Relaxed structures: amorphous Hf57Lu43 oxide

A learned potential made each cell by melting and quenching, and DFT then relaxed it at 0 K.

A cell of the glass, with its volume free (Hf21Lu16O66), relaxed in r2SCAN+rVV10:
103
Lattice="11.052 0 0 0 11.052 0 0 0 11.052" pbc="T T T"
Hf 1.408 6.164 0.029
Hf 9.771 10.926 0.201
O 3.35 6.564 0.401
Lu 3.962 8.654 0.399
O 8.422 4.162 0.595
O 8.52 1.292 0.68
O 2.123 4.322 0.66
O 5.212 4.593 0.711
O 8.102 6.941 0.763
O 5.875 1.591 0.914
Lu 4.141 2.784 1.083
O 0.025 7.232 1.059
O 9.06 9.243 1.125
O 4.085 10.612 1.093
Lu 1.981 0.182 1.18
Hf 9.44 5.663 1.575
O 5.463 7.508 1.608
O 0.707 2.292 1.839
Hf 7.13 8.677 1.762
O 10.908 10.727 1.935
Lu 7.527 2.852 2.084
Hf 4.454 5.845 2.149
O 1.858 9.097 2.163
Hf 10.82 8.715 2.357
Hf 5.043 0.169 2.681
Hf 1.602 3.857 2.657
O 6.895 10.504 2.672
O 3.354 1.402 2.789
O 3.702 3.963 2.871
O 11.033 4.989 2.93
O 8.119 4.88 2.984
O 2.751 6.498 3.105
O 9.385 7.204 3.16
O 5.824 2.136 3.385
O 4.448 9.248 3.465
O 8.674 2.129 3.677
O 7.011 8.163 3.726
O 5.583 5.775 3.902
Hf 2.683 8.356 3.86
Lu 10.674 1.673 3.962
Hf 7.558 6.318 4.221
O 0.554 8.202 4.259
O 1.725 2.877 4.36
Hf 4.114 2.603 4.524
Lu 10.751 6.228 4.662
O 4.995 0.138 4.887
Lu 7.233 1.081 4.936
O 9.968 11.046 4.99
Hf 5.773 9.021 5.126
O 2.247 10.108 5.11
O 3.62 4.32 5.508
O 3.786 7.671 5.577
O 8.9 6.056 5.717
O 5.793 2.441 5.945
Hf 4.763 5.854 5.865
Lu 0.248 9.742 5.863
O 7.223 10.131 5.86
O 10.812 2.799 5.951
O 6.466 7.297 6.031
O 3.218 1.855 6.317
Hf 3.523 10.956 6.303
O 0.871 5.753 6.378
Lu 1.71 3.709 6.45
O 6.487 4.952 6.52
O 9.845 8.438 6.773
O 8.047 1.45 7.016
O 4.783 9.496 7.13
Hf 7.766 6.355 7.407
Lu 8.71 10.173 7.373
Hf 9.834 2.184 7.501
Hf 6.659 3.214 7.562
O 8.63 4.037 7.618
O 1.313 8.822 7.613
O 10.652 0.23 7.687
O 4.153 6 7.775
Lu 3.248 7.875 7.847
Lu 0.067 7.033 7.865
O 2.655 0.016 8.126
O 7.457 8.365 8.3
O 1.745 3.11 8.529
O 4.973 3.485 8.743
Lu 3.518 1.914 8.772
O 9.344 6.394 8.907
Hf 5.923 9.53 8.947
O 5.479 0.465 9.066
O 6.987 5.496 9.128
Hf 1.027 10.274 9.104
O 1.675 6.675 9.232
O 10.1 2.816 9.375
O 7.421 2.755 9.5
O 4.626 8.117 9.462
O 8.173 10.673 9.552
Hf 8.864 4.394 9.721
Lu 4.972 5.438 9.739
O 10.407 9.296 9.801
Lu 8.653 8.138 10.147
Hf 6.957 1.099 10.37
O 0.432 0.665 10.513
Lu 0.853 2.887 10.543
O 2.182 9.571 10.526
O 2.836 1.792 10.79
O 10.697 4.968 10.877
O 6.44 9.341 10.942

A cell of the glass, with its volume free (Hf21Lu16O66), relaxed in r2SCAN+rVV10:
103
Lattice="11.1064 0 0 0 11.1064 0 0 0 11.1064" pbc="T T T"
O 2.876 0.578 0.104
O 7.973 2.751 0.106
Lu 6.194 4.05 0.09
O 10.247 8.54 0.214
Hf 3.172 9.663 0.29
O 9.949 0.078 0.517
Hf 3.303 5.833 0.592
O 5.229 5.863 0.647
O 1.131 5.964 0.618
Lu 6.983 0.788 0.716
Lu 6.338 7.689 0.682
Lu 9.349 6.559 0.858
O 0.662 2.731 1.177
O 3.016 3.941 1.185
O 1.565 8.656 1.23
Hf 9.707 2.774 1.413
Lu 3.811 2.021 1.54
O 9.996 4.69 1.607
O 4.486 8.517 1.603
Hf 10.84 9.611 1.871
O 6.923 9.722 1.862
O 0.816 0.204 2.025
O 5.799 3.302 2.165
O 7.639 7.147 2.211
Lu 1.214 4.515 2.299
O 5.485 0.775 2.443
O 8.212 1.633 2.529
O 2.747 6.303 2.535
O 3.261 10.368 2.451
O 10.11 7.76 2.678
Hf 2.734 8.207 2.954
Hf 5.3 9.925 3.019
O 9.42 10.309 3.192
Hf 8.156 8.666 3.417
O 2.827 1.909 3.568
O 10.352 2.872 3.571
Hf 6.368 2.2 3.674
Hf 1.797 0.108 3.755
O 1.109 9.136 3.761
Hf 9.48 0.982 4.203
O 1.047 5.088 4.322
O 4.133 8.587 4.262
O 6.565 9.305 4.505
Lu 10.839 6.918 4.577
O 0.33 1.013 4.918
O 7.921 2.093 5.045
O 5.647 0.598 5.081
O 9.003 7.994 5.107
O 5.396 3.226 5.211
Hf 0.241 3.521 5.247
O 3.001 10.944 5.399
Lu 3.709 1.845 5.549
O 8.826 10.892 5.716
O 10.096 5.119 5.803
Lu 4.512 9.647 6.023
O 1.791 2.684 6.381
Lu 8.474 3.841 6.388
O 0.216 7.79 6.411
Hf 7.128 0.535 6.547
O 10.154 2.492 6.6
O 6.923 5.279 6.728
O 0.074 10.268 6.675
Hf 9.491 9.017 6.772
Hf 0.448 1.025 7.166
Hf 5.443 4.037 7.155
O 3.784 5.124 7.159
O 3.314 8.63 7.394
O 7.285 2.25 7.592
O 5.471 10.875 7.648
O 4.162 2.463 7.695
O 8.697 7.248 7.765
O 7.9 9.944 7.77
Lu 10.662 6.259 7.86
Hf 1.399 9.232 7.866
O 2.081 0.169 8.041
Hf 2.502 3.766 8.132
O 0.659 4.448 8.105
O 8.729 4.298 8.526
Lu 3.677 6.841 8.562
O 1.487 7.214 8.615
Hf 7.442 5.994 8.684
O 5.829 7.541 8.687
O 10.567 8.826 8.656
O 10.266 0.834 8.789
Hf 6.313 9.462 8.989
O 5.879 4.567 9.068
Lu 3.958 0.952 9.294
Hf 8.713 2.244 9.272
O 1.927 2.446 9.511
O 2.863 5.04 9.748
O 7.67 0.526 9.792
Lu 9.316 10.061 9.908
O 10.492 6.184 10.019
O 1.577 9.634 9.981
O 4.819 10.112 10.227
Lu 0.596 4.332 10.32
O 10.277 2.754 10.449
O 7.53 8.934 10.43
Hf 0.848 7.676 10.497
O 3.169 7.625 10.581
O 7.625 6.004 10.721
Lu 0.743 1.05 10.851
O 5.236 1.98 10.87

A cell of the glass, with its volume free (Hf21Lu16O66), relaxed in r2SCAN+rVV10:
103
Lattice="10.9671 0 0 0 10.9671 0 0 0 10.9671" pbc="T T T"
O 6.478 5.971 0.2
Lu 8.656 5.585 0.33
O 6.634 10.194 0.276
O 7.673 3.526 0.397
Hf 10.448 8.157 0.407
Lu 6.257 1.44 0.505
O 5.037 3.145 0.706
Hf 6.219 8.036 0.74
O 8.819 1.456 0.765
O 2.775 4.057 0.782
Lu 2.846 10.056 0.798
Hf 10.914 0.974 1.039
O 9.655 10.014 1.006
O 4.231 0.649 1.305
O 0.661 2.796 1.296
O 0.875 5.471 1.687
O 9.212 7.134 1.724
Hf 5.219 4.784 1.789
O 4.812 6.767 1.753
O 0.568 7.955 2.136
Hf 8.441 2.957 2.342
O 9.51 4.564 2.291
O 1.116 10.775 2.31
O 6.351 8.914 2.543
O 6.923 1.312 2.634
Hf 1.825 3.921 2.674
O 3.356 9.297 2.715
Lu 8.472 10.479 2.838
O 9.884 1.344 2.942
O 6.744 4.343 2.974
Hf 10.48 6.225 3.066
O 3.767 4.37 3.198
Lu 4.998 10.694 3.157
Lu 4.692 7.713 3.59
Hf 1.521 8.879 3.62
O 1.855 2.328 3.995
Hf 0.481 0.811 4.242
O 1.005 5.041 4.213
O 10.046 9.906 4.197
O 8.762 6.402 4.346
O 4.678 1.4 4.419
O 2.771 7.416 4.436
O 8.217 2.998 4.454
O 7.035 10.628 4.533
Hf 6.62 1.745 4.692
O 0.315 7.473 4.694
O 5.771 6.402 4.797
O 1.76 10.354 4.997
Lu 3.794 3.255 5.071
Hf 7.34 5.083 5.122
O 4.834 9.328 5.184
Lu 9.402 8.149 5.388
O 10.667 1.743 5.784
O 5.909 3.376 5.767
Hf 1.649 6.297 5.761
O 3.495 5.326 6.202
O 8.868 4.674 6.409
Hf 6.408 9.976 6.414
O 7.649 8.362 6.537
O 7.209 1.086 6.558
Lu 8.841 2.581 6.568
Hf 4.934 6.826 6.647
Lu 3.103 9.901 6.729
O 6.496 5.721 7.049
O 3.183 2.758 7.051
O 2.465 7.728 7.122
O 1.094 4.813 7.16
O 4.915 0.133 7.301
O 10.042 7.296 7.284
Lu 1.062 2.325 7.388
O 1.296 0.211 7.554
O 5.083 8.581 7.664
Lu 5.595 2.112 7.909
Lu 10.06 5.216 8.111
O 10.109 2.874 8.201
Hf 3.023 4.596 8.194
Hf 8.519 7.964 8.447
O 7.441 3.321 8.483
O 4.408 6.153 8.558
O 7.351 9.729 8.555
O 2.953 9.874 8.981
Lu 6.287 5.07 9.13
O 8.244 6.069 9.062
O 4.536 3.638 9.17
Lu 2.998 7.702 9.301
O 10.022 9.242 9.296
Lu 5.242 10.114 9.309
Hf 0.88 10.428 9.292
O 1.879 3.187 9.412
O 7.397 1.074 9.566
O 2.047 5.802 9.56
O 4.738 1.179 9.77
Hf 8.828 2.546 9.837
O 10.258 0.769 9.916
Hf 8.443 10.409 10.242
O 10.048 4.111 10.314
O 10.586 6.465 10.339
O 8.106 8.207 10.581
O 1.344 8.824 10.611
O 1.748 0.71 10.738
Hf 3.372 2.393 10.67
Hf 0.954 4.695 10.822
O 4.517 8.606 10.752

A cell of the glass, with its volume free (Hf21Lu16O66), relaxed in r2SCAN+rVV10:
103
Lattice="11.1575 0 0 0 11.1575 0 0 0 11.1575" pbc="T T T"
O 7.906 7.947 0.04
Lu 4.147 10.955 0.105
O 0.724 2.579 0.247
Hf 7.158 9.816 0.176
O 8.816 0.058 0.349
O 5.32 9.115 0.35
O 9.11 2.892 0.639
Lu 7.212 1.67 0.773
O 0.148 5.198 0.797
O 3.049 1.502 1.027
O 6.273 3.525 0.981
O 2.364 7.561 1.081
O 4.267 5.792 1.332
O 0.164 0.305 1.443
Hf 1.449 9.253 1.416
Hf 2.081 5.544 1.504
O 7.978 5.342 1.571
O 6.083 0.165 1.733
O 10.635 8.663 1.832
Lu 4.538 8.002 1.911
O 3.329 9.956 1.878
Lu 8.395 7.389 2.126
Lu 9.855 4.277 2.193
Hf 1.413 1.925 2.26
O 7.885 9.545 2.312
Hf 9.706 10.479 2.271
O 2.166 3.767 2.573
Lu 5.884 4.898 2.56
O 8.593 0.926 2.945
O 6.304 7.035 2.871
O 9.849 6.138 3.197
O 10.966 2.77 3.341
O 1.527 6.229 3.305
O 1.594 9.299 3.564
O 5.236 9.36 3.645
Hf 6.782 11.017 3.643
O 1.963 0.771 3.788
Hf 3.605 10.596 3.772
Lu 0.095 7.633 3.998
O 10.228 10.002 4.145
O 4.994 0.782 4.207
O 8.725 3.927 4.165
O 5.328 3.944 4.371
Lu 1.184 4.446 4.557
O 8.709 7.747 4.645
Hf 9.283 2.031 4.681
O 7.403 1.332 5.017
Lu 6.314 7.933 4.972
Hf 8.866 5.706 5.138
Hf 0.95 10.559 5.204
O 10.807 0.915 5.421
O 7.326 9.879 5.356
O 6.911 5.924 5.509
O 10.971 6.017 5.546
Lu 5.624 2.272 5.602
O 3.033 10.268 5.619
O 2.876 4.787 5.688
O 4.441 7.197 5.805
Hf 9.306 9.293 5.94
Lu 4.971 5.166 6.125
O 0.148 8.766 6.076
O 0.893 3.227 6.377
O 9.204 2.589 6.671
O 3.908 2.588 7.165
O 8.992 5.363 7.17
O 6.031 8.608 7.244
O 8.953 10.844 7.186
O 1.286 11.138 7.252
Lu 3.423 0.355 7.363
O 5.674 0.622 7.411
O 6.502 3.39 7.388
Lu 11.029 1.635 7.531
Hf 2.314 4.072 7.475
O 8.827 8.048 7.458
Hf 7.062 10.353 7.492
Lu 10.714 6.811 7.592
Hf 4.187 7.845 7.722
O 3.734 5.719 8.048
Hf 8.455 3.702 8.086
O 3.146 9.464 8.278
O 0.822 5.256 8.447
Hf 5.598 2.13 8.919
O 1.518 2.748 8.926
O 0.381 8.171 9.014
Hf 1.211 9.858 8.999
Lu 7.324 7.493 9.085
O 10.084 2.705 9.256
O 7.312 9.688 9.332
O 11.025 0.187 9.442
O 5.117 7.498 9.407
O 3.638 1.018 9.456
O 7.405 2.766 9.731
O 6.641 5.459 9.699
O 9.372 5.05 9.798
O 4.489 3.447 9.88
Hf 0.163 4.311 10.079
Lu 4.469 5.586 10.163
O 6.06 0.651 10.368
Hf 2.753 2.587 10.5
O 2.369 4.644 10.733
O 2.009 10.075 10.817
Hf 10.327 1.328 10.86
Hf 7.765 4.462 10.963
